Relaxed structures from a DFT study of gaseous Si(allyl)F3; name: (allyl)trifluorosilane

They can include metastable forms and fragments. An ion may have rearranged or come apart. Learned potentials proposed many of the starting structures.

The neutral form of Si(allyl)F3 (3 C, 3 F, 5 H and 1 Si atoms, singlet), relaxed in ωB97X-D3(BJ):
12
pbc="F F F"
Si -1.019 -1.374 0.19
C -0.585 0.269 -0.52
C 0.45 0.973 0.315
C 1.722 1.118 -0.029
H -1.505 0.86 -0.584
H -0.224 0.114 -1.542
H 0.109 1.357 1.274
H 2.427 1.618 0.625
H 2.102 0.742 -0.974
F -1.471 -1.244 1.703
F 0.205 -2.377 0.144
F -2.21 -2.055 -0.602

The cation of Si(allyl)F3 (3 C, 3 F, 5 H and 1 Si atoms, charge +1, doublet), relaxed in ωB97X-D3(BJ):
12
pbc="F F F"
Si -0.919 -1.374 0.196
C -0.67 0.412 -0.524
C 0.333 1.013 0.285
C 1.702 0.935 -0.008
H -1.673 0.833 -0.411
H -0.385 0.199 -1.559
H 0.031 1.524 1.198
H 2.43 1.462 0.601
H 2.059 0.351 -0.852
F -1.35 -1.219 1.688
F 0.461 -2.1 0.071
F -2.018 -2.034 -0.686

The anion of Si(allyl)F3 (3 C, 3 F, 5 H and 1 Si atoms, charge -1, doublet), relaxed in ωB97X-D3(BJ):
12
pbc="F F F"
Si -1.057 0.115 0.039
C 0.485 -0.209 1.155
C 1.287 -0.392 -0.106
C 0.548 0.4 -1.131
H 0.749 0.711 1.699
H 0.473 -1.036 1.871
H 1.71 -1.366 -0.346
H 0.798 1.472 -1.099
H 0.616 0.051 -2.166
F -1.781 1.552 -0.346
F -1.622 -1.166 -0.826
F -2.206 -0.131 1.256

The neutral form of Si(allyl)F2 (3 C, 2 F, 5 H and 1 Si atoms, doublet), relaxed in ωB97X-D3(BJ):
11
pbc="F F F"
Si -0.538 -0.932 0.321
C -0.782 0.911 0.387
C 0.473 0.918 -0.465
C 1.128 -0.445 -0.349
H -0.636 1.351 1.382
H -1.663 1.368 -0.066
H 0.688 1.642 -1.241
H 1.496 -0.873 -1.283
H 1.939 -0.477 0.39
F -1.473 -1.672 -0.736
F -0.631 -1.792 1.66

The cation of Si(allyl)F2 (3 C, 2 F, 5 H and 1 Si atoms, charge +1, singlet), relaxed in ωB97X-D3(BJ):
11
pbc="F F F"
Si -0.412 -1.135 0.12
C -0.623 1.167 0.456
C 0.239 0.777 -0.514
C 1.192 -0.401 -0.264
H -0.471 0.902 1.506
H -1.431 1.858 0.244
H 0.094 1.117 -1.537
H 1.727 -0.734 -1.148
H 1.852 -0.256 0.592
F -1.317 -1.718 -0.998
F -0.848 -1.578 1.543

The anion of Si(allyl)F2 (3 C, 2 F, 5 H and 1 Si atoms, charge -1, singlet), relaxed in ωB97X-D3(BJ):
11
pbc="F F F"
Si 0.164 -1.047 1.731
C 0.027 0.512 0.52
C -0.241 0.111 -0.875
C 0.629 0.084 -1.889
H 0.961 1.08 0.605
H -0.798 1.105 0.931
H -1.244 -0.275 -1.061
H 0.354 -0.306 -2.864
H 1.65 0.436 -1.765
F -1.434 -1.548 1.524
F -0.067 -0.152 3.143
